Relaxed structures from a DFT study of interstitial H near the interface of SiO2 on the polar faces of 4H-SiC

They can include metastable forms and reference structures, such as a clean host or a free molecule. Learned potentials proposed many of the starting structures, and made any amorphous part.

A periodic cell (C91H9O63Si120, net moment 1 μB), relaxed in r2SCAN:
283
Lattice="11.0972 0 0 -0.4268 11.089 0 -0.8096 0.6209 25.9901" pbc="T T T"
C 4.062 4.636 0.485
C 4.926 1.637 0.632
C 3.174 7.622 0.61
C 10.851 0.104 0.748
C 7.961 1.036 0.714
C 1.885 2.38 0.737
C 0.973 5.298 0.709
C 6.161 6.861 0.681
C 8.278 9.021 0.686
C 2.318 10.556 0.736
C 10.013 3.049 0.768
C 7.034 3.886 0.754
C 9.184 6.062 0.795
C 0.183 8.284 0.78
C 5.302 9.814 0.762
Si 2.755 5.852 1.15
Si 3.623 2.9 1.214
Si 7.034 10.317 1.248
Si 6.595 2.172 1.324
Si 5.74 5.128 1.272
Si 7.856 7.316 1.335
Si 4.879 8.083 1.312
Si 1.896 8.814 1.32
Si 4.032 11.04 1.339
Si 1.46 0.658 1.356
Si 0.605 3.576 1.363
Si 8.737 4.314 1.37
Si -0.225 6.581 1.414
Si 9.984 9.493 1.359
Si 9.633 1.36 1.474
C 3.618 2.899 3.14
C 2.75 5.841 3.102
C 1.468 0.667 3.236
C 6.595 2.15 3.211
C 0.617 3.608 3.24
C 8.735 4.355 3.242
C 5.73 5.11 3.172
C 7.877 7.316 3.216
C 4.879 8.069 3.195
C 1.904 8.802 3.208
C 10.001 9.516 3.239
C 7.035 10.309 3.168
C 4.034 11.034 3.216
C 9.602 1.385 3.306
C -0.223 6.57 3.268
Si 6.172 0.427 3.833
Si 3.184 1.178 3.829
Si 5.31 3.386 3.817
Si 2.338 4.126 3.798
Si 7.438 5.592 3.836
Si 4.448 6.337 3.799
Si 1.496 7.069 3.828
Si 6.593 8.568 3.814
Si 3.606 9.304 3.838
Si 0.209 1.895 3.895
Si 8.3 2.631 3.866
Si 10.444 4.843 3.872
Si 9.582 7.802 3.871
Si 0.619 10.024 3.857
Si 8.729 10.749 3.874
C 6.172 0.417 5.724
C 3.183 1.174 5.729
C 8.301 2.633 5.745
C 5.312 3.381 5.718
C 2.338 4.128 5.708
C 7.441 5.595 5.729
C 4.452 6.337 5.703
C 1.491 7.069 5.723
C 6.59 8.564 5.714
C 3.607 9.301 5.73
C 0.198 1.901 5.768
C 10.441 4.851 5.752
C 9.584 7.807 5.755
C 0.622 10.029 5.751
C 8.73 10.755 5.754
Si 6.591 2.139 6.345
Si 5.728 5.11 6.343
Si 7.864 7.328 6.349
Si 4.882 8.06 6.34
Si 1.478 0.674 6.371
Si 9.58 1.396 6.367
Si 3.607 2.897 6.353
Si 0.638 3.63 6.363
Si 8.727 4.362 6.357
Si 2.761 5.844 6.363
Si -0.217 6.579 6.357
Si 1.907 8.792 6.359
Si 10.013 9.532 6.383
Si 7.021 10.279 6.364
Si 4.037 11.025 6.352
C 9.578 1.394 8.243
C 6.592 2.134 8.222
C 3.603 2.897 8.246
C 0.642 3.632 8.244
C 8.73 4.362 8.236
C 5.725 5.113 8.231
C -0.214 6.585 8.237
C 7.861 7.336 8.229
C 4.882 8.054 8.231
C 1.904 8.788 8.245
C 7.026 10.284 8.25
C 1.471 0.681 8.255
C 2.757 5.844 8.266
C 10.015 9.538 8.272
C 4.034 11.022 8.253
Si 10.037 3.111 8.839
Si 6.993 3.862 8.826
Si 9.161 6.118 8.821
Si 7.873 0.92 8.891
Si 4.888 1.683 8.869
Si 1.908 2.404 8.903
Si 4.031 4.611 8.905
Si 1.051 5.349 8.902
Si 6.161 6.834 8.881
Si 3.187 7.569 8.899
Si 0.201 8.303 8.895
Si 8.299 9.05 8.895
Si 5.329 9.766 8.857
Si 2.303 10.518 8.852
Si -0.662 11.271 8.899
C 10.047 3.099 10.703
C 6.984 3.852 10.681
C 9.16 6.126 10.672
C 5.337 9.759 10.748
C 2.285 10.517 10.729
C 7.873 0.924 10.806
C 4.888 1.699 10.777
C 1.907 2.411 10.817
C 4.034 4.611 10.818
C 1.048 5.345 10.815
C 6.159 6.837 10.786
C 3.19 7.573 10.815
C 0.201 8.3 10.794
C 8.298 9.054 10.796
C -0.662 11.281 10.799
Si 8.73 4.36 11.1
Si 4.026 11.018 11.104
Si 1.482 0.684 11.418
Si 9.581 1.427 11.441
Si 6.602 2.161 11.437
Si 5.767 5.096 11.389
Si -0.259 6.566 11.4
Si 7.878 7.307 11.391
Si 1.906 8.807 11.431
Si 10.02 9.548 11.402
Si 7.014 10.287 11.435
Si 3.598 2.899 11.491
Si 0.601 3.622 11.451
Si 2.762 5.846 11.453
Si 4.89 8.07 11.471
C 8.733 4.341 12.826
H 3.965 10.887 12.813
C 1.5 0.686 13.291
C 5.811 5.084 13.274
C -0.287 6.537 13.306
C 7.897 7.276 13.292
C 1.896 8.811 13.321
C 10.025 9.563 13.276
C 7.002 10.283 13.33
C 9.57 1.448 13.411
C 6.6 2.164 13.377
C 0.558 3.621 13.411
C 2.778 5.858 13.36
C 4.902 8.068 13.435
C 3.585 2.915 13.462
Si 7.631 5.44 13.804
Si 8.344 2.876 13.875
Si 10.19 4.792 13.857
Si 4.546 6.296 13.938
Si 1.42 7.073 13.909
Si 9.595 7.819 13.861
Si 0.631 10.058 13.91
Si 8.726 10.774 13.931
Si 0.199 1.869 13.994
Si 5.345 3.413 13.961
Si 2.24 4.194 14.043
Si 6.654 8.529 13.975
C 4.011 10.97 13.979
Si 6.217 0.437 14.097
Si 3.134 1.199 14.121
Si 3.539 9.174 14.2
C 8.71 4.399 15.152
H 1.269 7.12 15.36
O 9.531 7.945 15.495
O 5.51 3.607 15.596
O 4.761 6.135 15.573
O 6.98 8.573 15.611
O 0.713 10.243 15.558
O 8.749 10.512 15.564
O 6.392 0.507 15.694
O 2.805 1.271 15.73
O 0.289 1.631 15.663
O 1.981 4.472 15.661
O 3.251 8.771 15.758
Si 8.481 9.011 16.147
H 8.689 4.433 16.239
Si 1.438 0.593 16.287
Si 5.167 4.881 16.536
H 10.307 1.745 17.067
Si 2.372 5.061 17.127
O 2.386 6.674 17.225
Si 3.022 8.165 17.242
Si 6.263 0.779 17.257
O 3.863 4.51 17.42
O 7.402 1.885 17.512
O 4.862 1.455 17.745
O 6.259 5.251 17.666
O 8.737 8.97 17.719
O 4.499 8.15 17.887
O 1.159 11.488 17.878
O 9.999 1.534 17.962
O 6.039 10.412 17.962
O 2.033 9.068 18.152
O 1.464 4.466 18.324
Si 8.641 2.202 18.478
O 8.809 3.819 18.58
Si 5.546 9.054 18.709
O 8.967 6.527 18.778
Si 8.377 8.027 18.979
Si 1.444 10.323 18.994
O 6.764 8.059 19.075
Si 4.541 2.199 19.16
O 2.973 2.55 19.339
Si 5.877 5.024 19.268
O 5.456 3.478 19.449
Si 8.721 5.115 19.546
Si 1.856 3.655 19.684
H 4.833 5.932 19.733
O 0.032 10.042 19.709
O 8.224 1.486 19.864
O 4.828 9.513 20.068
O 7.222 5.221 20.151
O 2.492 10.679 20.202
O 4.995 1.13 20.279
O 0.496 2.985 20.259
O 8.987 8.672 20.316
O 9.802 4.91 20.725
Si 4.045 10.76 20.708
O 2.417 4.652 20.866
Si 10.068 9.729 20.88
Si 8.689 1.203 21.37
Si -0.521 3.633 21.361
O 9.28 11.032 21.422
O 1.053 6.717 21.739
O 9.51 2.528 21.822
O -0.246 9.03 22.11
Si 1.664 5.272 22.169
O 7.348 0.954 22.259
O 4.497 10.701 22.262
O 0.434 4.246 22.539
Si 0.193 7.635 22.761
Si 5.617 11.538 23.098
O 9.964 6.789 23.191
O 2.561 5.561 23.483
O 5.232 1.593 23.861
O 8.834 4.455 24.084
O 1.141 7.903 24.05
O 4.069 3.702 24.199
O 2.618 1.572 24.346
O 9.786 2.032 24.324
O 5.099 5.981 24.302
O 3.94 8.17 24.253
O 6.683 8.244 24.258
O 2.388 10.105 24.314
O 8.704 10.378 24.32
O 6.15 10.647 24.322
O -0.001 11.221 24.317
Si 9.59 5.871 24.459
Si 3.684 5.187 24.591
Si 4.058 2.213 24.746
Si 5.33 7.509 24.803
Si 2.446 8.552 24.753
Si 7.317 9.666 24.827
Si 1.499 11.307 24.884
Si 9.637 11.618 24.878
Si 8.804 3.119 25.033
O 7.455 2.134 25.307
O -0.092 5.659 25.27
O 8.547 6.76 25.337
H 0.993 3.013 25.632
H 6.26 4.497 25.65
H -0.648 8.858 25.675
H 4.459 10.443 25.661

A periodic cell (C91H9O63Si120, net moment 1 μB), relaxed in r2SCAN:
283
Lattice="11.0972 0 0 -0.4268 11.089 0 -0.8096 0.6209 25.9901" pbc="T T T"
C 4.057 4.654 0.495
C 4.927 1.653 0.644
C 3.169 7.642 0.619
C 7.959 1.057 0.727
C 1.883 2.399 0.749
C 0.97 5.318 0.718
C 6.157 6.88 0.69
C 8.276 9.042 0.696
C 2.316 10.576 0.748
C 10.849 0.128 0.754
C 10.012 3.068 0.775
C 7.031 3.906 0.766
C 9.182 6.083 0.804
C 0.182 8.306 0.793
C 5.301 9.833 0.774
Si 3.622 2.917 1.227
Si 2.752 5.871 1.161
Si 6.594 2.192 1.338
Si 5.736 5.147 1.282
Si 7.852 7.337 1.343
Si 4.876 8.102 1.323
Si 1.894 8.835 1.333
Si 7.032 10.337 1.26
Si 1.458 0.678 1.369
Si 0.603 3.595 1.373
Si 8.736 4.334 1.379
Si -0.227 6.602 1.425
Si 9.983 9.515 1.369
Si 4.031 11.06 1.354
Si 9.632 1.381 1.485
C 2.75 5.861 3.115
C 1.468 0.685 3.25
C 6.595 2.168 3.225
C 3.619 2.917 3.154
C 5.728 5.129 3.183
C 7.875 7.336 3.225
C 4.878 8.089 3.207
C 1.905 8.823 3.222
C 7.034 10.329 3.182
C 4.034 11.053 3.232
C 9.602 1.404 3.32
C 0.618 3.626 3.252
C 8.735 4.374 3.251
C -0.222 6.589 3.278
C 10 9.538 3.25
Si 3.184 1.196 3.847
Si 5.31 3.405 3.831
Si 2.339 4.145 3.811
Si 7.438 5.612 3.845
Si 4.448 6.359 3.814
Si 1.496 7.09 3.842
Si 6.591 8.588 3.828
Si 6.171 0.446 3.851
Si 0.21 1.912 3.91
Si 8.3 2.65 3.879
Si 10.445 4.862 3.881
Si 9.581 7.822 3.88
Si 3.606 9.324 3.856
Si 0.619 10.043 3.872
Si 8.726 10.768 3.889
C 6.172 0.436 5.744
C 3.185 1.191 5.749
C 5.315 3.4 5.732
C 2.343 4.146 5.722
C 7.444 5.614 5.736
C 4.454 6.362 5.719
C 1.494 7.093 5.739
C 6.59 8.584 5.729
C 0.203 1.915 5.785
C 8.301 2.65 5.758
C 10.445 4.869 5.76
C 9.585 7.826 5.763
C 3.608 9.322 5.752
C 0.623 10.047 5.767
C 8.726 10.772 5.771
Si 1.484 0.686 6.397
Si 9.581 1.413 6.379
Si 6.591 2.158 6.364
Si 3.612 2.914 6.372
Si 0.641 3.647 6.372
Si 8.73 4.38 6.364
Si 5.732 5.131 6.352
Si 2.763 5.864 6.374
Si -0.216 6.598 6.365
Si 7.865 7.346 6.358
Si 4.885 8.085 6.365
Si 1.909 8.816 6.384
Si 10.012 9.549 6.395
Si 7.017 10.296 6.389
Si 4.038 11.045 6.382
C 6.591 2.152 8.244
C 8.736 4.379 8.241
C 5.731 5.135 8.235
C -0.211 6.604 8.242
C 7.862 7.353 8.236
C 1.483 0.689 8.288
C 9.581 1.41 8.252
C 3.613 2.911 8.266
C 0.646 3.646 8.251
C 2.76 5.864 8.274
C 4.887 8.084 8.262
C 1.91 8.817 8.277
C 10.015 9.554 8.281
C 7.017 10.3 8.282
C 4.038 11.044 8.28
Si 10.042 3.126 8.847
Si 6.998 3.883 8.829
Si 9.164 6.136 8.825
Si 7.878 0.938 8.91
Si 4.891 1.688 8.912
Si 1.913 2.421 8.918
Si 4.038 4.631 8.905
Si 1.051 5.365 8.903
Si 6.164 6.854 8.892
Si 3.19 7.588 8.919
Si 0.203 8.321 8.906
Si 8.3 9.066 8.904
Si 5.312 9.803 8.918
Si 2.334 10.541 8.915
Si -0.66 11.285 8.908
C 10.053 3.111 10.709
C 6.994 3.878 10.68
C 9.161 6.143 10.673
C 7.883 0.942 10.823
C 4.895 1.705 10.821
C 1.913 2.427 10.827
C 4.045 4.632 10.808
C 1.044 5.357 10.809
C 6.162 6.856 10.796
C 3.193 7.582 10.831
C 0.203 8.315 10.802
C 8.3 9.065 10.801
C 5.31 9.807 10.826
C 2.337 10.542 10.809
C -0.662 11.291 10.802
Si 8.738 4.377 11.103
Si 1.479 0.691 11.415
Si 6.618 2.195 11.438
Si 5.773 5.113 11.393
Si 2.758 5.844 11.44
Si -0.259 6.577 11.397
Si 7.88 7.321 11.397
Si 1.91 8.814 11.445
Si 10.019 9.56 11.406
Si 7.022 10.297 11.445
Si 4.042 11.068 11.418
Si 9.592 1.442 11.456
Si 3.608 2.931 11.485
Si 0.605 3.636 11.456
Si 4.893 8.086 11.485
C 8.743 4.356 12.827
C 1.487 0.684 13.274
C 5.822 5.077 13.276
C 2.763 5.822 13.32
C -0.309 6.527 13.297
C 7.897 7.289 13.295
C 1.837 8.768 13.33
C 10.021 9.571 13.277
C 7.02 10.294 13.338
C 4.096 11.235 13.28
C 9.59 1.462 13.443
C 6.655 2.217 13.377
C 0.559 3.626 13.414
C 4.935 8.027 13.439
C 3.587 2.958 13.453
H 3.896 10.231 13.661
Si 7.638 5.451 13.806
Si 8.37 2.902 13.884
Si 10.192 4.799 13.856
Si 4.533 6.257 13.938
Si 1.393 7.009 13.913
Si 9.594 7.825 13.858
Si 0.623 10.052 13.907
Si 8.732 10.786 13.942
Si 6.217 0.497 13.954
Si 3.165 1.21 13.95
Si 0.232 1.875 14.008
Si 5.36 3.418 13.965
Si 2.243 4.19 14.027
Si 6.659 8.541 13.985
Si 3.36 8.495 14.339
C 8.722 4.419 15.154
H 1.22 7.054 15.367
O 9.54 7.956 15.491
O 6.043 0.43 15.567
O 2.986 1.022 15.579
O 5.52 3.595 15.604
O 4.78 6.115 15.573
O 6.988 8.572 15.617
O 0.677 10.213 15.552
O 8.735 10.528 15.577
O 0.458 1.658 15.673
O 2.008 4.461 15.654
O 3.264 8.957 15.898
Si 8.489 9.017 16.146
Si 1.568 0.539 16.23
H 8.703 4.456 16.24
Si 5.18 4.871 16.542
Si 6.194 0.71 17.139
H 10.4 1.732 17.099
Si 2.385 5.058 17.118
O 2.39 6.676 17.188
O 7.441 1.722 17.325
Si 3.014 8.163 17.317
O 3.874 4.513 17.429
O 6.265 5.262 17.669
O 8.756 8.966 17.715
O 4.874 1.44 17.752
O 6 10.348 17.846
O 1.291 11.468 17.828
O 10.014 1.512 17.959
O 4.486 8.082 17.96
O 2.005 9.009 18.247
O 1.478 4.47 18.321
Si 8.596 2.128 18.382
O 8.707 3.755 18.494
O 8.954 6.474 18.69
Si 5.563 9.032 18.694
Si 8.405 7.983 18.946
Si 1.467 10.337 19.005
O 6.794 8.057 19.07
Si 4.572 2.191 19.16
O 3.009 2.563 19.331
Si 5.892 5.018 19.269
O 5.506 3.46 19.422
Si 8.711 5.06 19.462
Si 1.879 3.651 19.676
O 0.035 10.129 19.703
O 8.153 1.446 19.783
H 4.841 5.902 19.759
O 7.246 5.214 20.137
O 4.886 9.55 20.052
O 0.537 2.937 20.239
O 2.518 10.681 20.21
O 5.01 1.143 20.3
O 9.076 8.583 20.275
O 9.829 4.847 20.603
Si 4.071 10.765 20.711
Si 10.072 9.717 20.847
O 2.412 4.651 20.868
Si 8.642 1.177 21.294
Si -0.517 3.589 21.3
O 9.197 10.978 21.357
O 9.501 2.484 21.738
O 1.045 6.713 21.744
O -0.23 9.047 22.089
O 7.323 0.965 22.224
Si 1.639 5.26 22.166
O 4.501 10.688 22.269
O 0.398 4.232 22.498
Si 0.194 7.651 22.756
Si 5.613 11.546 23.093
O 9.963 6.809 23.194
O 2.527 5.529 23.494
O 5.22 1.597 23.855
O 1.145 7.923 24.045
O 8.828 4.478 24.092
O 4.097 3.72 24.218
O 9.768 2.051 24.313
O 5.076 6.008 24.302
O 3.935 8.201 24.262
O 6.676 8.265 24.27
O 2.379 10.13 24.325
O 8.708 10.392 24.329
O 6.162 10.675 24.324
O -0.003 11.254 24.324
O 2.616 1.601 24.361
Si 9.587 5.893 24.465
Si 3.672 5.198 24.598
Si 4.063 2.228 24.756
Si 5.32 7.531 24.812
Si 2.44 8.576 24.76
Si 7.318 9.685 24.835
Si 1.495 11.335 24.896
Si 9.631 11.643 24.881
Si 8.798 3.14 25.039
O 7.448 2.156 25.318
O -0.096 5.68 25.278
O 8.547 6.784 25.345
H 0.993 3.031 25.644
H 6.253 4.514 25.661
H -0.647 8.881 25.687
H 4.457 10.465 25.672

A periodic cell (C91H9O63Si120, charge +1), relaxed in r2SCAN:
283
Lattice="11.0972 0 0 -0.4268 11.089 0 -0.8096 0.6209 25.9901" pbc="T T T"
C 4.061 4.632 0.504
C 4.93 1.631 0.645
C 3.171 7.622 0.625
C 7.96 1.037 0.732
C 0.972 5.298 0.724
C 6.158 6.86 0.698
C 8.276 9.023 0.699
C 10.85 0.108 0.759
C 1.886 2.379 0.756
C 10.013 3.048 0.781
C 7.032 3.886 0.775
C 9.183 6.063 0.812
C 0.183 8.285 0.8
C 5.303 9.812 0.781
C 2.317 10.556 0.754
Si 3.626 2.896 1.227
Si 2.754 5.85 1.163
Si 6.595 2.171 1.341
Si 5.738 5.127 1.288
Si 7.853 7.317 1.346
Si 4.877 8.081 1.327
Si 1.896 8.815 1.336
Si 7.033 10.317 1.262
Si 1.459 0.657 1.371
Si 0.605 3.576 1.375
Si 8.738 4.314 1.383
Si -0.225 6.582 1.429
Si 9.983 9.496 1.369
Si 4.032 11.039 1.355
Si 9.633 1.361 1.487
C 2.751 5.84 3.125
C 6.594 2.147 3.233
C 3.62 2.896 3.161
C 5.728 5.108 3.194
C 7.875 7.315 3.233
C 4.878 8.069 3.216
C 1.905 8.802 3.23
C 7.033 10.308 3.189
C 4.034 11.032 3.239
C 1.468 0.665 3.257
C 9.601 1.385 3.327
C 0.619 3.606 3.26
C 8.736 4.353 3.26
C -0.221 6.568 3.287
C 10 9.517 3.256
Si 3.185 1.176 3.848
Si 5.31 3.384 3.836
Si 2.341 4.123 3.815
Si 7.438 5.59 3.849
Si 4.448 6.338 3.819
Si 1.497 7.069 3.846
Si 6.591 8.567 3.83
Si 6.171 0.426 3.853
Si 0.21 1.893 3.911
Si 8.297 2.63 3.881
Si 10.445 4.841 3.885
Si 9.581 7.8 3.88
Si 3.606 9.303 3.859
Si 0.619 10.023 3.871
Si 8.725 10.747 3.889
C 5.314 3.378 5.744
C 2.344 4.123 5.735
C 7.443 5.591 5.747
C 4.454 6.34 5.731
C 6.59 8.562 5.738
C 6.17 0.414 5.754
C 3.186 1.172 5.758
C 0.201 1.896 5.792
C 8.296 2.63 5.768
C 10.443 4.847 5.771
C 1.493 7.072 5.75
C 9.583 7.802 5.769
C 3.607 9.301 5.762
C 0.621 10.028 5.774
C 8.723 10.752 5.777
Si 1.485 0.669 6.388
Si 9.576 1.396 6.37
Si 6.586 2.135 6.375
Si 3.615 2.892 6.38
Si 0.64 3.628 6.376
Si 8.728 4.358 6.37
Si 5.73 5.108 6.359
Si 2.763 5.842 6.38
Si -0.217 6.576 6.368
Si 7.863 7.322 6.358
Si 4.884 8.064 6.369
Si 1.907 8.796 6.387
Si 10.008 9.525 6.384
Si 7.013 10.275 6.389
Si 4.037 11.024 6.385
C 5.729 5.109 8.25
C 7.861 7.327 8.242
C 1.481 0.676 8.291
C 9.572 1.396 8.254
C 6.585 2.124 8.267
C 3.619 2.887 8.289
C 0.644 3.631 8.264
C 8.734 4.354 8.258
C 2.759 5.843 8.287
C -0.215 6.581 8.253
C 4.885 8.064 8.273
C 1.903 8.8 8.291
C 10.005 9.532 8.28
C 7.012 10.279 8.292
C 4.035 11.023 8.292
Si 6.994 3.856 8.844
Si 9.161 6.11 8.833
Si -0.672 11.273 8.839
Si 7.875 0.915 8.917
Si 4.887 1.653 8.942
Si 1.916 2.412 8.914
Si 10.042 3.106 8.854
Si 4.036 4.612 8.921
Si 1.054 5.35 8.914
Si 6.161 6.828 8.892
Si 3.187 7.567 8.921
Si 0.193 8.298 8.899
Si 8.287 9.039 8.895
Si 5.306 9.783 8.925
Si 2.335 10.528 8.912
C 10.067 3.071 10.727
C 6.99 3.843 10.701
C 9.161 6.109 10.688
C 7.904 0.91 10.841
C 1.929 2.453 10.832
C 4.043 4.619 10.835
C 1.051 5.35 10.831
C 6.157 6.825 10.796
C 3.186 7.575 10.833
C 0.175 8.301 10.807
C 8.255 9.024 10.8
C 5.303 9.784 10.836
H 0.162 10.497 10.825
C 2.322 10.542 10.819
C -0.651 11.254 10.761
C 4.891 1.651 10.88
Si 8.735 4.342 11.12
Si 5.774 5.09 11.407
Si -0.262 6.552 11.419
Si 7.864 7.271 11.409
Si 1.898 8.798 11.445
Si 1.582 0.776 11.466
Si 9.582 1.436 11.509
Si 6.618 2.163 11.471
Si 3.63 2.921 11.521
Si 0.607 3.639 11.478
Si 2.765 5.849 11.473
Si 4.898 8.059 11.482
Si 9.919 9.436 11.451
Si 7.004 10.276 11.462
Si 4.033 11.002 11.5
C 8.744 4.331 12.845
C 1.479 0.69 13.287
C 5.818 5.078 13.287
C -0.286 6.533 13.322
C 7.898 7.265 13.306
C 1.875 8.799 13.313
C 10.006 9.557 13.287
C 7.018 10.276 13.349
C 6.625 2.173 13.405
C 0.569 3.629 13.427
C 2.784 5.862 13.379
C 4.917 8.054 13.424
C 4.02 10.981 13.42
C 9.595 1.444 13.455
C 3.59 2.924 13.483
Si 7.636 5.43 13.822
Si 8.355 2.88 13.912
Si 10.197 4.791 13.879
Si 4.556 6.297 13.949
Si 1.421 7.072 13.924
Si 9.589 7.801 13.886
Si 0.619 10.046 13.902
Si 6.168 0.426 13.994
Si 3.179 1.153 13.998
Si 0.231 1.887 14.027
Si 5.356 3.414 13.992
Si 6.658 8.522 13.992
Si 8.718 10.773 13.965
Si 2.251 4.201 14.07
Si 3.557 9.215 14.061
C 8.723 4.403 15.174
H 1.256 7.153 15.369
O 9.537 7.952 15.51
O 0.658 10.226 15.542
O 6.052 0.429 15.604
O 2.957 1.023 15.62
O 5.521 3.626 15.619
O 4.797 6.161 15.574
O 6.987 8.562 15.62
O 8.732 10.519 15.59
O 0.438 1.672 15.678
O 1.986 4.483 15.68
O 3.318 8.941 15.67
Si 8.48 9.009 16.17
Si 1.529 0.548 16.255
H 8.7 4.442 16.26
Si 5.187 4.914 16.552
H 10.412 1.792 17.142
Si 2.393 5.13 17.126
O 2.439 6.746 17.109
Si 3.077 8.242 17.139
Si 6.221 0.743 17.172
O 7.448 1.78 17.322
O 3.875 4.562 17.423
O 6.274 5.285 17.678
O 8.751 8.961 17.732
O 4.882 1.447 17.764
O 4.544 8.174 17.796
O 1.219 11.502 17.848
O 6.084 10.396 17.879
O 10.008 1.522 17.977
O 2.087 9.107 18.081
O 1.493 4.574 18.345
Si 8.597 2.153 18.403
O 8.719 3.776 18.52
O 8.948 6.481 18.708
Si 5.576 9.061 18.657
Si 8.387 7.982 18.968
Si 1.472 10.32 18.966
O 6.774 8.059 19.065
Si 4.554 2.21 19.165
O 2.991 2.599 19.288
Si 5.886 5.035 19.279
O 5.493 3.477 19.421
Si 8.706 5.074 19.495
Si 1.879 3.696 19.673
H 4.831 5.927 19.75
O 0.052 10.01 19.655
O 8.14 1.452 19.787
O 4.838 9.55 19.991
O 0.527 2.986 20.212
O 7.233 5.226 20.154
O 2.496 10.665 20.191
O 4.963 1.157 20.311
O 9.042 8.582 20.301
O 9.811 4.867 20.646
Si 4.05 10.76 20.692
Si 10.085 9.694 20.833
O 2.433 4.651 20.888
Si 8.659 1.168 21.289
Si -0.517 3.599 21.306
O 9.247 10.99 21.316
O 9.512 2.479 21.733
O 1.051 6.703 21.756
O -0.227 9.035 22.087
O 7.344 0.928 22.222
Si 1.648 5.253 22.183
O 4.517 10.657 22.239
O 0.408 4.221 22.506
Si 0.194 7.641 22.762
Si 5.619 11.518 23.078
O 9.964 6.799 23.203
O 2.53 5.519 23.514
O 5.218 1.567 23.839
O 8.831 4.461 24.099
O 1.141 7.915 24.054
O 4.105 3.7 24.223
O 9.767 2.032 24.316
O 5.084 5.986 24.314
O 3.938 8.178 24.269
O 6.681 8.242 24.278
O 2.39 10.114 24.333
O 8.709 10.373 24.331
O 6.158 10.65 24.318
O -0.001 11.233 24.331
O 2.616 1.584 24.367
Si 9.59 5.878 24.469
Si 3.68 5.177 24.606
Si 4.07 2.204 24.749
Si 5.323 7.51 24.817
Si 2.443 8.559 24.764
Si 7.318 9.666 24.834
Si 1.498 11.316 24.899
Si 9.632 11.624 24.882
Si 8.798 3.121 25.041
O 7.446 2.139 25.325
O -0.093 5.66 25.285
O 8.552 6.766 25.355
H 0.995 3.011 25.65
H 6.254 4.496 25.67
H -0.645 8.859 25.694
H 4.459 10.443 25.678
